Relaxed structures from a DFT study of H on N's site in free-standing monolayer h-BN

They can include metastable forms and reference structures, such as a clean host or a free molecule. Learned potentials proposed many of the starting structures, and made any amorphous part.

A slab (B81HN80, charge +2), relaxed in r2SCAN+rVV10:
162
Lattice="22.4948 0 0 -11.2474 19.4811 0 0 0 16" pbc="T T F"
B 7.51 0.001 8.02
B 10.001 0.002 8.011
B 12.493 0.001 7.998
B 14.983 0 7.99
H -0.137 1.375 8.006
N 2.521 1.427 8.014
N 5.015 1.444 8.02
N 7.506 1.445 8.022
N 10.001 1.445 8.018
N 12.496 1.444 8.009
N 14.992 1.443 8.002
N 17.487 1.44 7.999
N 19.985 1.426 8.001
B 3.819 2.187 8.015
B 6.28 2.175 8.02
B 8.762 2.17 8.022
B 11.25 2.168 8.017
B 13.739 2.168 8.011
B 16.225 2.169 8.006
B 18.699 2.174 8.004
B 21.103 2.22 8.005
B 1.52 2.322 8.009
N -1.233 3.592 8.007
N 1.246 3.635 8.005
N 3.764 3.616 8.009
N 6.26 3.613 8.017
N 8.755 3.611 8.023
N 11.25 3.61 8.024
N 13.746 3.609 8.021
N 16.243 3.608 8.016
N 18.743 3.604 8.012
B 5.034 4.349 8.01
B 7.518 4.339 8.019
B 10.006 4.335 8.025
B 12.496 4.334 8.025
B 14.986 4.335 8.023
B 17.475 4.338 8.018
B 19.965 4.345 8.011
B -0.01 4.368 8.004
B 2.554 4.379 8.004
N -2.499 5.766 8.013
N 0 5.773 8.002
N 2.508 5.786 7.997
N 5.009 5.78 8.003
N 7.506 5.777 8.016
N 10.002 5.775 8.025
N 12.499 5.774 8.028
N 14.996 5.773 8.029
N 17.494 5.771 8.024
B -1.26 6.509 8.006
B 1.257 6.514 7.996
B 3.773 6.516 7.996
B 6.267 6.506 8.006
B 8.759 6.5 8.019
B 11.251 6.497 8.026
B 13.744 6.497 8.03
B 16.237 6.499 8.029
B 18.732 6.501 8.021
N -3.751 7.933 8.022
N -1.252 7.934 8.004
N 1.251 7.937 7.989
N 3.755 7.943 7.987
N 6.255 7.941 7.998
N 8.753 7.939 8.015
N 11.25 7.938 8.026
N 13.747 7.937 8.031
N 16.245 7.936 8.032
B -2.507 8.664 8.013
B -0.002 8.666 7.994
B 2.506 8.668 7.983
B 5.011 8.667 7.988
B 7.508 8.662 8.003
B 10.003 8.659 8.019
B 12.498 8.658 8.028
B 14.993 8.659 8.032
B 17.489 8.66 8.028
N -5.001 10.099 8.029
N -2.502 10.099 8.011
N -0.001 10.099 7.989
N 2.5 10.101 7.976
N 5.002 10.103 7.979
N 7.501 10.102 7.996
N 10 10.101 8.016
N 12.498 10.101 8.028
N 14.996 10.101 8.032
B -3.753 10.823 8.02
B -1.253 10.824 7.998
B 1.25 10.825 7.979
B 3.752 10.825 7.973
B 6.253 10.823 7.983
B 8.751 10.819 8.003
B 11.249 10.818 8.021
B 13.746 10.819 8.03
B 16.243 10.821 8.031
N -6.251 12.265 8.031
N -3.752 12.264 8.019
N -1.252 12.264 7.996
N 1.248 12.264 7.975
N 3.749 12.264 7.968
N 6.249 12.264 7.977
N 8.749 12.264 7.997
N 11.248 12.264 8.019
N 13.746 12.265 8.03
B -5.001 12.983 8.026
B -2.502 12.986 8.007
B -0.002 12.987 7.984
B 2.498 12.986 7.969
B 4.998 12.983 7.97
B 7.497 12.978 7.984
B 9.997 12.975 8.006
B 12.497 12.976 8.024
B 14.995 12.98 8.031
N -7.502 14.43 8.031
N -5.002 14.43 8.025
N -2.503 14.429 8.007
N -0.003 14.429 7.983
N 2.497 14.429 7.968
N 4.997 14.428 7.968
N 7.496 14.426 7.981
N 9.996 14.427 8.002
N 12.495 14.429 8.022
B -6.247 15.143 8.028
B -3.749 15.148 8.017
B 3.744 15.147 7.968
B 6.242 15.14 7.974
B 8.741 15.13 7.991
B 11.245 15.129 8.011
B 13.746 15.136 8.026
B -1.251 15.15 7.996
B 1.246 15.15 7.976
N -8.753 16.598 8.023
N -6.252 16.595 8.027
N -3.752 16.595 8.018
N -1.252 16.595 7.999
N 1.247 16.594 7.98
N 3.746 16.593 7.972
N 6.244 16.59 7.977
N 8.74 16.587 7.99
N 11.243 16.594 8.008
B -7.49 17.3 8.025
B -4.993 17.311 8.023
B -2.497 17.315 8.01
B -0.002 17.316 7.992
B 2.493 17.315 7.978
B 4.987 17.31 7.976
B 7.481 17.296 7.984
B 9.982 17.269 7.999
B 12.496 17.28 8.016
N -10.002 18.781 8.014
N -7.498 18.759 8.022
N -4.998 18.761 8.023
N -2.499 18.76 8.014
N -0.002 18.76 8
N 2.496 18.759 7.987
N 4.992 18.758 7.983
N 7.487 18.753 7.989
N 9.976 18.758 8
B 11.224 19.319 8.007
B -8.719 19.454 8.017
B -6.227 19.477 8.022
B 6.222 19.476 7.99
B 8.703 19.456 7.996

A slab (B81HN80), relaxed in r2SCAN+rVV10:
162
Lattice="22.4948 0 0 -11.2474 19.4811 0 0 0 16" pbc="T T F"
N 14.996 1.437 7.049
N 7.493 14.433 7.05
B 6.236 15.143 7.045
N 6.23 16.583 7.038
B 4.981 17.306 7.04
B 7.476 17.302 7.044
N 4.98 18.749 7.038
N 7.465 18.74 7.04
B 3.735 19.475 7.045
B 6.225 19.469 7.044
B 9.99 0.001 7.099
B 22.363 0.165 7.149
N 9.999 1.445 7.084
N 12.497 1.441 7.055
N 17.495 1.428 7.062
N 19.996 1.404 7.092
B 21.322 1.968 7.149
B 18.754 2.138 7.094
B 8.753 2.17 7.107
B 11.25 2.166 7.063
B 13.749 2.162 7.052
B 16.249 2.154 7.063
N 8.76 3.614 7.092
N 11.258 3.61 7.055
N 13.758 3.605 7.057
N 16.264 3.596 7.081
N 18.779 3.572 7.125
B 7.513 4.338 7.128
B 10.01 4.334 7.066
B 12.509 4.33 7.056
B 15.013 4.322 7.076
B 17.524 4.306 7.114
N 17.52 5.747 7.138
N 7.514 5.781 7.104
N 10.012 5.779 7.058
N 12.512 5.775 7.06
N 15.014 5.766 7.092
B 6.264 6.502 7.127
B 8.762 6.502 7.07
B 11.262 6.499 7.058
B 13.763 6.493 7.081
B 16.268 6.48 7.123
N 3.758 7.936 7.148
N 6.26 7.944 7.091
N 8.761 7.946 7.057
N 11.261 7.944 7.062
N 13.76 7.939 7.095
N 16.261 7.925 7.139
B 5.006 8.66 7.105
B 7.509 8.666 7.065
B 10.01 8.668 7.058
B 12.51 8.666 7.083
B 15.011 8.657 7.125
N 2.498 10.091 7.128
N 5.002 10.101 7.082
N 7.506 10.109 7.054
N 10.007 10.113 7.061
N 12.506 10.112 7.096
N 15.003 10.105 7.14
B 1.246 10.81 7.14
B 3.747 10.815 7.096
B 6.251 10.824 7.062
B 8.755 10.833 7.056
B 11.255 10.837 7.082
B 13.753 10.835 7.126
N 1.242 12.255 7.123
N 3.743 12.258 7.081
N 6.247 12.267 7.054
N 8.752 12.277 7.058
N 11.251 12.284 7.093
N 13.745 12.284 7.141
B -0.009 12.978 7.135
B 2.49 12.978 7.095
B 4.992 12.981 7.061
B 7.497 12.99 7.052
B 10 13.005 7.077
B 12.496 13.013 7.124
N -0.012 14.423 7.122
N 2.487 14.421 7.082
N 4.988 14.422 7.052
N 9.997 14.452 7.083
N 12.488 14.464 7.14
B -1.262 15.149 7.136
B 1.237 15.144 7.096
B 3.736 15.143 7.061
B 8.741 15.16 7.064
B 11.241 15.188 7.115
N -1.263 16.593 7.124
N 1.236 16.589 7.083
N 3.734 16.586 7.051
N 8.735 16.602 7.063
N 11.233 16.641 7.127
B -2.513 17.319 7.142
B -0.013 17.313 7.097
B 2.485 17.31 7.061
B 9.98 17.337 7.095
N -2.509 18.763 7.131
N -0.01 18.757 7.083
N 2.487 18.754 7.053
N 9.964 18.779 7.093
B 1.241 19.478 7.062
B 8.699 19.453 7.066
B 7.49 0.008 7.163
N 7.502 1.451 7.151
B 6.258 2.176 7.207
N -1.162 3.458 7.241
N 6.267 3.619 7.198
B -2.433 4.236 7.185
N -2.459 5.699 7.201
N 5.018 5.782 7.197
B -3.714 6.447 7.172
B -1.225 6.447 7.224
B 3.764 6.496 7.205
N -3.73 7.901 7.177
N -1.238 7.9 7.197
N 1.255 7.916 7.203
B -4.981 8.639 7.163
B -2.486 8.631 7.185
B 0.004 8.635 7.19
B 2.502 8.646 7.16
N -4.994 10.09 7.171
N -2.497 10.081 7.179
N -0.002 10.083 7.166
B -6.244 10.825 7.162
B -3.746 10.813 7.177
B -1.251 10.808 7.168
N -6.256 12.276 7.172
N -3.756 12.262 7.177
N -1.258 12.255 7.158
B -7.506 13.012 7.165
B -5.006 12.995 7.178
B -2.507 12.983 7.165
N -5.015 14.442 7.181
N -2.513 14.429 7.159
N -7.52 14.465 7.179
B -8.771 15.206 7.174
B -6.266 15.177 7.187
B -3.763 15.158 7.17
N -6.275 16.623 7.2
N -3.766 16.603 7.169
N -8.791 16.666 7.203
B -5.016 17.332 7.193
B -10.045 17.421 7.187
B -7.526 17.361 7.227
N -5.014 18.774 7.206
N -10.083 18.91 7.242
B 4.984 0.021 7.268
N 5.009 1.461 7.281
B 5.022 4.343 7.268
N 0.02 5.722 7.29
N 2.52 5.772 7.279
B 1.261 6.47 7.265
N -7.531 18.802 7.293
B 2.469 0.068 7.411
B 3.776 2.187 7.439
N 3.784 3.627 7.416
B 0.043 4.269 7.409
B 2.533 4.341 7.437
N 2.539 1.48 7.655
N 1.301 3.624 7.653
B 1.397 2.25 8.088
H 0.689 1.842 8.962

A slab (B81HN80, charge +1, net moment 1 μB), relaxed in r2SCAN+rVV10:
162
Lattice="22.4948 0 0 -11.2474 19.4811 0 0 0 16" pbc="T T F"
B 12.49 0 7.346
B 14.984 -0.002 7.316
N 12.495 1.443 7.341
N 14.992 1.442 7.321
N 17.487 1.437 7.337
B 13.741 2.166 7.331
B 16.232 2.165 7.335
N 13.749 3.608 7.335
B 12.499 4.332 7.343
B 14.995 4.331 7.347
N 12.502 5.774 7.343
N 11.253 7.94 7.346
B 10.003 8.661 7.35
N 10.002 10.104 7.343
B 8.751 10.822 7.342
N 6.248 12.264 7.341
N 8.75 12.268 7.334
B 4.996 12.981 7.346
B 7.497 12.981 7.33
B 9.999 12.985 7.346
N 4.994 14.426 7.326
N 7.495 14.427 7.321
B 3.742 15.146 7.334
B 6.24 15.141 7.316
B 8.742 15.139 7.334
N 3.742 16.591 7.32
N 6.24 16.588 7.307
N 8.739 16.59 7.336
B 2.491 17.313 7.334
B 4.986 17.309 7.309
B 7.481 17.3 7.318
N 7.481 18.75 7.32
N 2.493 18.758 7.327
N 4.989 18.755 7.308
B 6.225 19.474 7.318
B 8.706 19.457 7.347
B 9.996 0.002 7.405
N 9.999 1.445 7.396
N 19.982 1.419 7.374
B 8.754 2.169 7.431
B 11.247 2.167 7.363
B 18.714 2.165 7.373
B 21.144 2.177 7.413
N 8.755 3.611 7.418
N 11.251 3.61 7.357
N 16.25 3.605 7.353
N 18.755 3.596 7.406
B 10.004 4.333 7.379
B 17.493 4.329 7.388
N 7.507 5.777 7.431
N 10.004 5.775 7.367
N 15.002 5.771 7.359
N 17.503 5.765 7.409
B 8.756 6.498 7.386
B 11.253 6.497 7.35
B 13.75 6.496 7.352
B 16.248 6.493 7.388
N 6.255 7.94 7.418
N 8.754 7.94 7.367
N 13.752 7.938 7.36
N 16.251 7.933 7.401
B -4.996 8.654 7.431
B 5.006 8.661 7.431
B 7.505 8.661 7.379
B 12.501 8.66 7.353
B 14.999 8.659 7.385
N -4.997 10.097 7.438
N 2.5 10.097 7.445
N 5.001 10.101 7.397
N 7.502 10.103 7.356
N 12.501 10.105 7.36
N 14.999 10.102 7.397
B -6.248 10.823 7.424
B 1.25 10.819 7.447
B 3.75 10.82 7.405
B 6.251 10.821 7.363
B 11.251 10.824 7.352
B 13.749 10.825 7.385
N -6.251 12.269 7.438
N -1.253 12.261 7.448
N 1.247 12.261 7.418
N 3.747 12.262 7.375
N 11.249 12.27 7.358
N 13.746 12.271 7.401
B -7.5 12.992 7.43
B -0.003 12.984 7.426
B 2.496 12.983 7.385
B 12.498 12.989 7.388
N -2.505 14.43 7.448
N -0.005 14.427 7.409
N 2.495 14.426 7.362
N 9.998 14.435 7.352
N 12.494 14.44 7.408
B 1.244 15.148 7.377
B 11.246 15.149 7.387
B -8.753 15.16 7.449
B -1.254 15.151 7.426
N -1.255 16.595 7.418
N 1.244 16.593 7.362
N 11.243 16.609 7.405
B -2.503 17.318 7.446
B -0.006 17.315 7.385
B 9.982 17.288 7.372
N -2.503 18.762 7.445
N -0.004 18.759 7.375
N 9.97 18.76 7.374
B 11.208 19.386 7.413
B 7.501 0.005 7.485
N 7.503 1.448 7.481
B 6.264 2.174 7.53
N -1.21 3.562 7.517
N 6.26 3.614 7.52
B 7.511 4.336 7.455
B 19.999 4.317 7.469
N -2.486 5.749 7.489
N 5.011 5.779 7.52
B -3.744 6.485 7.45
B -1.24 6.485 7.524
B 3.765 6.502 7.531
B 6.261 6.501 7.455
N -3.743 7.924 7.455
N -1.245 7.922 7.501
N 1.254 7.93 7.526
N 3.756 7.938 7.481
B -2.496 8.651 7.474
B 0.004 8.653 7.502
B 2.505 8.658 7.485
N -2.499 10.093 7.466
N 0 10.093 7.473
B -3.749 10.82 7.454
B -1.25 10.818 7.463
N -3.752 12.264 7.456
B -5.001 12.989 7.454
B -2.502 12.986 7.451
N -7.506 14.442 7.454
N -5.006 14.435 7.466
B -6.253 15.158 7.474
B -3.753 15.154 7.463
N -8.761 16.618 7.488
N -6.259 16.607 7.501
N -3.756 16.599 7.472
B -7.501 17.329 7.523
B -5.001 17.322 7.502
B 12.489 17.325 7.468
N -10.017 18.816 7.517
N -5.003 18.767 7.525
B 5.006 0.01 7.578
N 5.009 1.452 7.593
B 5.021 4.342 7.57
N 0.01 5.754 7.592
N 2.513 5.776 7.594
B 1.262 6.494 7.579
N -7.509 18.777 7.591
B 2.513 0.031 7.663
B 3.782 2.183 7.692
N 3.769 3.619 7.674
B 0.033 4.325 7.664
B 2.531 4.348 7.693
N 2.523 1.461 7.834
N 1.277 3.619 7.835
B 1.355 2.225 8.112
H 0.423 1.687 8.693

A slab (B81HN80, charge +2), relaxed in HSE06:
162
Lattice="22.4557 0 0 -11.2278 19.4472 0 0 0 16" pbc="T T F"
B 7.497 0.001 7.95
N 7.495 1.443 7.946
B 8.748 2.167 7.946
N 8.741 3.605 7.943
N 11.231 3.603 7.942
B 9.99 4.328 7.94
B 12.475 4.326 7.942
N 9.986 5.765 7.941
N 12.477 5.764 7.933
N 14.97 5.763 7.945
B 11.232 6.487 7.936
B 13.72 6.486 7.934
N 11.231 7.925 7.939
N 13.724 7.924 7.929
N 16.217 7.922 7.946
B 12.476 8.644 7.935
B 14.967 8.644 7.935
N 12.476 10.084 7.94
N 14.97 10.083 7.934
B 13.722 10.801 7.938
B 16.215 10.802 7.944
N -6.241 12.244 7.945
N 13.721 12.244 7.944
B 14.969 12.958 7.945
N -7.49 14.406 7.949
N -4.989 18.728 7.949
B 9.984 0.001 7.966
B 12.47 0.001 7.993
B 14.956 -0.001 8.02
H -0.154 1.349 8.011
N 2.525 1.423 7.98
N 5.01 1.442 7.957
N 9.984 1.442 7.952
N 12.474 1.441 7.973
N 14.964 1.44 8
N 17.453 1.437 8.019
N 19.945 1.421 8.023
B 3.819 2.184 7.973
B 6.272 2.171 7.953
B 11.23 2.164 7.955
B 13.714 2.164 7.976
B 16.195 2.165 8
B 18.664 2.168 8.016
B 21.061 2.21 8.017
B 1.55 2.335 7.997
N -1.23 3.581 8.013
N 1.247 3.635 8.01
N 3.76 3.612 7.986
N 6.251 3.607 7.96
N 13.722 3.602 7.957
N 16.214 3.601 7.981
N 18.71 3.596 8.003
B 5.028 4.343 7.98
B 7.507 4.333 7.955
B 14.96 4.327 7.96
B 17.445 4.329 7.986
B 19.931 4.334 8.007
B -0.012 4.36 8.016
B 2.554 4.376 8.005
N -2.494 5.754 8.002
N -0.001 5.762 8.021
N 2.506 5.779 8.019
N 5.002 5.771 7.996
N 7.494 5.767 7.966
N 17.463 5.76 7.973
B -1.259 6.497 8.014
B 1.255 6.503 8.027
B 3.769 6.506 8.017
B 6.258 6.495 7.99
B 8.745 6.489 7.958
B 16.209 6.487 7.954
B 18.7 6.488 7.985
N -3.744 7.918 7.98
N -1.25 7.919 8.017
N 1.249 7.923 8.038
N 3.75 7.93 8.035
N 6.245 7.928 8.008
N 8.738 7.926 7.971
B -2.503 8.648 7.999
B 7.495 8.648 7.998
B 9.986 8.645 7.96
B 17.459 8.645 7.96
B -0.003 8.651 8.032
B 2.502 8.653 8.045
B 5.003 8.653 8.032
N -4.992 10.081 7.958
N -2.498 10.08 7.999
N -0.002 10.081 8.038
N 4.993 10.086 8.049
N 7.489 10.085 8.016
N 9.983 10.085 7.973
B -3.747 10.804 7.977
B -1.252 10.805 8.019
B 6.242 10.804 8.042
B 8.737 10.801 8.002
B 11.229 10.8 7.961
N -3.746 12.243 7.975
N -1.251 12.242 8.019
N 8.733 12.243 8.017
N 11.228 12.243 7.973
B -4.993 12.961 7.958
B -2.498 12.963 7.994
B -0.003 12.964 8.037
B 7.484 12.955 8.042
B 9.98 12.953 8
B 12.475 12.954 7.961
N -4.994 14.404 7.956
N -2.499 14.404 7.989
N -0.004 14.403 8.031
N 9.978 14.402 8.011
N 12.472 14.405 7.971
B -6.238 15.117 7.951
B -3.743 15.121 7.968
B -1.25 15.123 8.005
B 1.243 15.123 8.044
B 8.725 15.104 8.034
B 11.225 15.104 7.994
B 13.721 15.112 7.961
N -8.74 16.571 7.966
N -6.242 16.566 7.951
N -3.746 16.566 7.962
N -1.251 16.565 7.994
N 1.244 16.565 8.031
N 8.724 16.558 8.039
N 11.222 16.566 8.002
B 9.963 17.241 8.022
B -7.479 17.269 7.958
B -4.985 17.28 7.952
B -2.494 17.285 7.971
B -0.003 17.285 8.005
B 2.487 17.284 8.037
B 7.466 17.265 8.048
B 12.472 17.255 7.985
N -7.486 18.726 7.96
N -2.495 18.727 7.96
N -0.002 18.727 7.988
N 2.49 18.726 8.019
N 4.982 18.724 8.04
N 7.471 18.719 8.042
N 9.956 18.723 8.024
N -9.99 18.752 7.989
B 11.197 19.298 8.008
B -8.706 19.417 7.975
B -6.216 19.443 7.954
B 6.209 19.441 8.035
B 8.685 19.419 8.031
N 2.496 10.083 8.058
B 1.247 10.806 8.053
B 3.745 10.806 8.062
N 1.245 12.242 8.057
N 3.741 12.243 8.071
N 6.238 12.243 8.055
B 2.493 12.963 8.066
B 4.988 12.96 8.067
N 2.492 14.403 8.063
N 4.987 14.402 8.07
N 7.482 14.4 8.05
B 3.736 15.12 8.066
B 6.23 15.113 8.062
N 3.738 16.564 8.057
N 6.231 16.56 8.059
B 4.977 17.279 8.054

A slab (B81HN80, charge -1, net moment 1 μB), relaxed in r2SCAN+rVV10:
162
Lattice="22.4948 0 0 -11.2474 19.4811 0 0 0 16" pbc="T T F"
B -0.938 2.168 7.048
B 0.939 2.169 7.046
N -1.199 3.633 7.017
N 1.2 3.634 7.016
N 3.692 3.593 7.033
N 6.208 3.595 7.046
N 8.728 3.597 7.046
N 11.248 3.598 7.044
N 13.768 3.597 7.045
N 16.287 3.595 7.045
N 18.804 3.592 7.032
B -2.443 4.321 7.013
B 2.444 4.321 7.013
B 4.944 4.306 7.027
B 7.465 4.311 7.037
B 9.987 4.313 7.038
B 12.509 4.313 7.037
B 15.031 4.311 7.035
B 17.552 4.306 7.026
B 0 4.394 6.997
N -2.479 5.783 6.989
N 0 5.832 6.969
N 2.48 5.783 6.99
N 4.974 5.76 7.008
N 7.48 5.757 7.021
N 9.992 5.756 7.027
N 12.504 5.756 7.025
N 15.015 5.757 7.019
N 17.522 5.76 7.006
B -3.726 6.49 6.992
B -1.246 6.525 6.973
B 1.247 6.525 6.974
B 3.727 6.49 6.994
B 6.225 6.476 7.011
B 8.735 6.474 7.021
B 11.248 6.474 7.024
B 13.761 6.474 7.019
B 16.271 6.476 7.008
N -3.741 7.942 6.986
N 3.742 7.942 6.989
N 6.238 7.926 7.007
N 8.741 7.92 7.019
N 11.248 7.918 7.023
N 13.754 7.92 7.016
N 16.257 7.925 7.003
N -1.25 7.971 6.97
N 1.251 7.971 6.971
B 7.489 8.643 7.016
B 9.994 8.639 7.027
B 12.501 8.639 7.025
B 15.006 8.643 7.013
B -4.99 8.655 6.996
B -2.498 8.676 6.98
B 0 8.684 6.972
B 2.499 8.676 6.982
B 4.991 8.655 7
N -4.996 10.102 7.003
N -2.5 10.121 6.987
N 0 10.129 6.981
N 2.501 10.121 6.99
N 4.997 10.102 7.007
N 7.495 10.089 7.026
N 9.996 10.083 7.041
N 12.499 10.083 7.039
N 15.001 10.089 7.022
B -6.246 10.818 7.02
B -3.75 10.833 7.001
B -1.251 10.843 6.99
B 1.251 10.843 6.991
B 3.751 10.833 7.005
B 6.247 10.818 7.024
B 8.746 10.808 7.045
B 13.75 10.808 7.042
N -6.249 12.263 7.038
N -3.752 12.278 7.016
N -1.251 12.286 7.005
N 1.252 12.286 7.006
N 3.753 12.278 7.02
N 6.25 12.263 7.043
B -5.004 12.995 7.036
B -2.503 13.003 7.019
B 0 13.005 7.013
B 2.504 13.003 7.021
B 5.005 12.994 7.041
N -2.505 14.445 7.036
N 0 14.448 7.03
N 2.505 14.445 7.039
B -1.253 15.167 7.04
B 1.254 15.167 7.041
B 4.939 0.002 7.133
B 7.463 0.002 7.08
B 9.987 0.002 7.065
B 12.509 0.002 7.066
B 15.032 0.002 7.082
B 17.556 0.002 7.136
N 4.908 1.44 7.106
N 7.454 1.442 7.073
N 9.984 1.443 7.061
N 12.511 1.443 7.061
N 15.042 1.442 7.074
N 17.587 1.44 7.107
B 3.6 2.141 7.093
B 18.895 2.141 7.093
B 6.175 2.152 7.074
B 8.717 2.155 7.06
B 11.248 2.156 7.055
B 13.779 2.155 7.06
B 16.321 2.152 7.074
B 11.248 10.804 7.057
N 8.747 12.25 7.073
N 11.248 12.245 7.094
N 13.748 12.25 7.069
B 7.501 12.981 7.073
B 9.998 12.971 7.112
B 12.497 12.971 7.11
B 14.994 12.981 7.068
N -7.503 14.422 7.101
N -5.007 14.438 7.058
N 5.008 14.437 7.063
N 7.503 14.422 7.106
B -6.261 15.158 7.094
B -3.76 15.164 7.055
B 3.76 15.164 7.059
B 6.262 15.158 7.1
N -6.268 16.599 7.125
N -3.764 16.605 7.071
N -1.255 16.608 7.053
N 1.255 16.608 7.055
N 3.764 16.605 7.075
N 6.269 16.599 7.131
B -5.024 17.325 7.1
B -2.513 17.326 7.065
B 0 17.327 7.057
B 2.513 17.326 7.067
B 5.024 17.325 7.104
N -5.036 18.766 7.1
N -2.518 18.767 7.07
N 0 18.768 7.063
N 2.519 18.767 7.072
N 5.037 18.766 7.104
N 2.316 1.432 7.15
N 20.18 1.431 7.152
N 9.999 14.407 7.176
N 12.497 14.407 7.173
B 8.755 15.142 7.167
B 11.248 15.13 7.244
B 13.74 15.142 7.162
N -8.759 16.577 7.22
N 8.76 16.577 7.225
B -7.527 17.323 7.192
B 7.528 17.323 7.197
N -7.551 18.763 7.212
N 7.551 18.763 7.216
B 2.42 0.005 7.333
B 20.076 0.005 7.336
N 11.248 16.553 7.385
B 10.007 17.294 7.39
B 12.489 17.294 7.387
N -10.011 18.709 7.593
N 10.011 18.708 7.598
B 11.249 19.314 8.068
H 0.002 0.54 9.031

A slab (B81HN80, charge -1, net moment 1 μB), relaxed in HSE06:
162
Lattice="22.4557 0 0 -11.2278 19.4472 0 0 0 16" pbc="T T F"
N -1.197 3.627 7.023
N 1.197 3.627 7.023
N 3.684 3.586 7.04
N 18.772 3.586 7.038
B -2.438 4.314 7.016
B 2.438 4.314 7.017
B 4.935 4.299 7.037
B 17.521 4.299 7.035
B 0 4.387 7
N 4.965 5.75 7.014
N 7.467 5.747 7.04
N 14.989 5.747 7.04
N 17.491 5.75 7.013
N -2.475 5.773 6.986
N 0 5.823 6.963
N 2.475 5.773 6.986
B -3.72 6.479 6.993
B -1.244 6.514 6.965
B 1.245 6.514 6.964
B 3.72 6.479 6.992
B 6.213 6.465 7.022
B 8.719 6.463 7.045
B 13.737 6.463 7.045
B 16.243 6.465 7.023
N -3.735 7.929 6.983
N 3.735 7.929 6.981
N 6.227 7.912 7.015
N 8.726 7.906 7.042
N 13.73 7.906 7.043
N 16.229 7.912 7.017
N -1.248 7.958 6.956
N 1.248 7.958 6.955
B -4.981 8.64 7.002
B 4.982 8.64 6.999
B 7.476 8.628 7.031
B 14.98 8.628 7.034
B -2.494 8.662 6.97
B 0 8.67 6.955
B 2.494 8.662 6.968
N -4.988 10.085 7.009
N -2.496 10.105 6.978
N 0 10.112 6.963
N 2.497 10.105 6.974
N 4.988 10.085 7.004
N 7.481 10.072 7.038
N 14.975 10.072 7.043
B -6.236 10.8 7.035
B -3.744 10.816 7.001
B -1.249 10.825 6.978
B 1.249 10.825 6.975
B 3.745 10.816 6.995
B 6.236 10.8 7.028
N 6.239 12.242 7.046
N -3.746 12.257 7.019
N -1.249 12.266 6.997
N 1.249 12.266 6.994
N 3.746 12.257 7.012
B -4.996 12.973 7.049
B -2.499 12.981 7.019
B 0 12.984 7.006
B 2.5 12.981 7.013
B 4.996 12.973 7.04
N -2.501 14.421 7.043
N 0 14.424 7.029
N 2.501 14.421 7.036
B -1.251 15.141 7.046
B 1.252 15.141 7.042
B 7.45 0.002 7.101
B 9.969 0.003 7.086
B 12.487 0.003 7.084
B 15.006 0.002 7.095
B 17.526 0.003 7.142
N 4.898 1.439 7.121
N 7.44 1.44 7.094
N 9.967 1.441 7.085
N 12.489 1.441 7.083
N 15.016 1.44 7.089
N 17.558 1.439 7.115
B 3.592 2.138 7.103
B 6.163 2.149 7.092
B 16.293 2.149 7.087
B 18.864 2.138 7.099
B -0.935 2.166 7.055
B 0.936 2.166 7.056
B 8.701 2.152 7.083
B 11.228 2.153 7.08
B 13.755 2.152 7.08
N 6.197 3.589 7.061
N 8.712 3.592 7.07
N 11.228 3.592 7.071
N 13.744 3.592 7.068
N 16.259 3.589 7.058
B 7.451 4.304 7.057
B 9.969 4.306 7.065
B 12.487 4.306 7.064
B 15.004 4.304 7.055
N 9.974 5.747 7.055
N 12.482 5.747 7.055
B 11.228 6.463 7.054
N 11.228 7.905 7.053
B 9.977 8.624 7.053
B 12.479 8.624 7.054
N 9.979 10.065 7.066
N 12.477 10.065 7.068
B 8.73 10.789 7.063
B 11.228 10.786 7.083
B 13.726 10.789 7.068
N -6.239 12.242 7.055
N 8.732 12.229 7.088
N 11.228 12.224 7.119
N 13.724 12.229 7.095
B 9.981 12.948 7.131
B 12.475 12.948 7.135
B 7.488 12.959 7.082
B 14.968 12.959 7.091
N -7.49 14.397 7.124
N -4.998 14.413 7.074
N 4.999 14.413 7.063
N 7.49 14.398 7.113
B -6.251 15.132 7.115
B -3.753 15.138 7.069
B 3.754 15.138 7.06
B 6.251 15.132 7.103
N -6.258 16.571 7.147
N -3.758 16.578 7.089
N -1.253 16.58 7.066
N 1.253 16.58 7.062
N 3.758 16.578 7.08
N 6.258 16.571 7.135
B -5.015 17.296 7.12
B -2.509 17.297 7.082
B 0 17.297 7.07
B 2.509 17.297 7.076
B 5.016 17.296 7.109
N -5.028 18.734 7.12
N -2.514 18.736 7.091
N 0 18.736 7.081
N 2.514 18.736 7.085
N 5.028 18.734 7.111
B 4.93 0.003 7.151
N 2.308 1.43 7.159
N 20.147 1.431 7.154
N 9.981 14.382 7.191
N 12.475 14.382 7.196
B 8.74 15.116 7.177
B 13.716 15.116 7.186
N -8.744 16.549 7.242
N 8.744 16.549 7.232
B -7.514 17.294 7.213
B 7.515 17.294 7.202
N -7.539 18.732 7.229
N 7.539 18.732 7.22
B 2.414 0.007 7.346
B 20.041 0.007 7.34
B 11.228 15.104 7.261
N 11.228 16.526 7.399
B 9.989 17.265 7.4
B 12.467 17.265 7.404
N -9.994 18.677 7.609
N 9.993 18.677 7.605
B 11.227 19.283 8.079
H -0.002 0.539 9.045
